Relaxed point defects in Ba2DyBiO6 (C2/m)

Each is one defect in a periodic cell, named by the atoms that it adds and removes. Nearby atoms may have rearranged, and its site needn't be the most stable one. Unless it was free, the lattice is the bulk crystal's, which may come from another functional.

Bi in place of one O atom (Ba12Bi7Dy6O35, charge +4, atomic moments summing to 0.9 μB), relaxed in r2SCAN:
60
Lattice="10.5087 0 0.0009 5.2543 -9.1036 0.0004 -3.4418 0 -9.9497" pbc="T T T"
Bi -1.059 -1.273 -9.396
O 1.022 -1.059 -9.055
O 9.072 -6.248 -8.895
O 6.004 -4.502 -8.785
O 3.617 -2.835 -8.766
Ba 8.759 -9.036 -8.726
Ba 3.547 -5.884 -8.72
O 11.781 -7.527 -8.514
O 0.994 -4.515 -8.512
O 6.41 -1.543 -8.543
Ba 8.458 -3.828 -8.392
O 6.39 -7.328 -8.27
Bi 5.273 -3.017 -7.475
Bi 10.632 -6.13 -7.435
Bi 5.417 -8.866 -7.256
O -1.028 -1.721 -7.143
O 9.626 -7.671 -6.441
O 4.294 -4.536 -6.369
Ba 12.215 -9.097 -6.18
O 9.549 -4.758 -6.203
O 6.924 -3.241 -6.159
Ba 1.836 -3.097 -6.231
O 4.43 -1.596 -6.224
O 4.244 -7.783 -5.952
O 1.623 -6.057 -5.996
Ba 7.036 -6.021 -5.986
O 1.584 -0.316 -5.957
Dy 8.795 -3.033 -4.981
Dy 3.551 -0.008 -5.041
Dy 3.502 -6.015 -4.891
O 10.661 -8.93 -3.871
O 10.724 -2.925 -3.94
O 8.052 -1.312 -3.853
O 7.941 -7.447 -3.769
O 5.409 -5.981 -3.776
Ba 10.527 -6.003 -3.763
Ba 5.316 -3.045 -3.823
Ba 5.287 -9.024 -3.614
O 7.983 -4.471 -3.541
O 2.853 -4.419 -3.457
O 2.84 -1.535 -3.495
O 13.251 -7.491 -3.433
Bi 12.286 -9.1 -2.557
Bi 7.009 -6.036 -2.463
Bi 1.714 -2.984 -2.49
Ba 9.014 -8.859 -1.744
O 6.063 -1.604 -1.599
O 11.285 -4.507 -1.382
O 11.307 -7.702 -1.292
O 6.133 -7.608 -1.323
Ba 3.491 -6.02 -1.254
O 0.745 -1.503 -1.345
O 8.642 -6.166 -1.176
O 6.049 -4.63 -1.233
Ba 8.739 -3.041 -1.234
O 8.508 -0.082 -1.086
O 3.071 -2.868 -0.688
Dy 15.523 -9.033 -0.062
Dy 10.48 -6.125 -0.068
Dy 5.291 -2.998 -0.033

Bi in place of one Ba atom (Ba11Bi7Dy6O36, charge +1), loosely relaxed in r2SCAN:
60
Lattice="10.5087 0 0.0009 5.2543 -9.1036 0.0004 -3.4418 0 -9.9497" pbc="T T T"
Dy 1.839 -3.038 -9.946
O -1.464 -0.001 -8.958
O 9.097 -6.169 -8.934
O 3.845 -2.932 -8.937
Ba 8.796 -9.102 -8.691
Ba 3.582 -6.061 -8.746
Ba 8.841 -3.042 -8.749
O 1.135 -4.695 -8.618
O 6.39 -4.405 -8.621
O 6.283 -7.558 -8.482
O 1.03 -1.543 -8.483
O 11.753 -7.703 -8.258
O 6.499 -1.399 -8.258
Bi 5.282 -9.103 -7.481
Bi 10.568 -6.071 -7.43
Bi 5.313 -3.033 -7.429
Bi 12.549 -9.1 -6.596
O 3.927 -7.75 -6.473
O 4.283 -4.61 -6.465
O 9.537 -4.494 -6.463
O -1.327 -1.352 -6.473
O 9.45 -7.489 -6.357
O 4.197 -1.613 -6.357
Ba 7.073 -5.997 -6.207
Ba 1.825 -3.102 -6.21
O 1.46 0.001 -5.969
O 1.526 -5.968 -5.948
O 6.783 -3.132 -5.95
Dy 3.507 -6.083 -4.977
Dy 8.762 -3.019 -4.975
Dy 3.554 0.001 -4.993
O 5.48 -6.123 -3.956
O 10.736 -2.984 -3.957
O 5.462 -0.002 -3.899
Ba 10.52 -6.123 -3.692
Ba 5.269 -2.979 -3.7
Ba 0.01 0 -3.675
O 8.025 -7.586 -3.562
O 8.075 -4.626 -3.626
O 2.826 -4.473 -3.627
O 2.765 -1.513 -3.56
O 13.322 -7.589 -3.505
O 8.072 -1.509 -3.506
Bi 7.024 -6.074 -2.509
Bi 1.768 -3.03 -2.509
Bi 7.022 0.001 -2.485
O 11.233 -7.642 -1.366
O 5.967 -7.507 -1.355
O 6.041 -4.553 -1.431
O 11.3 -4.553 -1.431
O 0.71 -1.598 -1.353
O 5.983 -1.463 -1.366
Ba 8.797 -9.099 -1.31
Ba 3.504 -6.013 -1.296
Ba 8.761 -3.088 -1.303
O 8.585 -6.063 -1.075
O 3.333 -3.033 -1.078
O 13.797 -9.1 -0.982
Dy 10.535 -6.065 0.002
Dy 0.002 0.001 -0.039

Bi in place of one Dy atom (Ba12Bi7Dy5O36, charge +2), loosely relaxed in r2SCAN:
60
Lattice="10.5087 0 0.0009 5.2543 -9.1036 0.0004 -3.4418 0 -9.9497" pbc="T T T"
O -1.535 -0.008 -9.025
O 9.023 -6.114 -8.892
O 3.769 -2.998 -8.893
Ba 3.565 -6.063 -8.686
Ba 8.82 -3.041 -8.685
Ba 3.512 -0.002 -8.676
O 6.27 -7.623 -8.577
O 11.68 -7.61 -8.582
O 1.061 -4.61 -8.566
O 6.324 -4.484 -8.573
O 1.02 -1.478 -8.579
O 6.409 -1.482 -8.578
Bi 10.547 -6.066 -7.456
Bi 5.293 -3.04 -7.455
Bi 0.04 -0.001 -7.459
O 4.25 -7.635 -6.4
O 9.554 -7.567 -6.386
O 9.536 -4.589 -6.36
O 4.291 -4.525 -6.364
O -0.998 -1.475 -6.4
O 4.29 -1.548 -6.382
Ba 12.289 -9.103 -6.206
Ba 7.044 -6.068 -6.221
Ba 1.792 -3.036 -6.224
O 6.849 -9.101 -6.053
O 1.588 -6.109 -6.053
O 6.843 -2.989 -6.053
Dy 3.533 -6.074 -4.976
Dy 8.786 -3.033 -4.975
Dy 3.532 -0.002 -4.975
O 5.476 -6.114 -3.897
O 10.731 -2.995 -3.898
O 5.472 -0.004 -3.901
Ba 10.527 -6.067 -3.724
Ba 5.274 -3.036 -3.728
Ba 0.033 -0.001 -3.75
O 8.03 -7.556 -3.571
O 13.316 -7.633 -3.553
O 8.027 -4.58 -3.585
O 2.782 -4.519 -3.589
O 2.767 -1.542 -3.566
O 8.07 -1.47 -3.55
Bi 7.027 -6.066 -2.495
Bi 1.773 -3.04 -2.495
Bi 7.022 -0.001 -2.492
O 5.908 -7.623 -1.376
O 11.298 -7.626 -1.374
O 5.993 -4.622 -1.378
O 11.255 -4.492 -1.384
O 0.639 -1.492 -1.371
O 6.049 -1.483 -1.374
Ba 3.497 -6.067 -1.263
Ba 8.752 -3.045 -1.265
Ba 3.554 -0.001 -1.281
O 8.549 -6.108 -1.057
O 3.294 -2.992 -1.057
O 13.856 -9.093 -0.929
Dy 10.509 -6.064 -0.001
Dy 5.252 -3.041 -0.001
Bi -0.001 0 -0.001
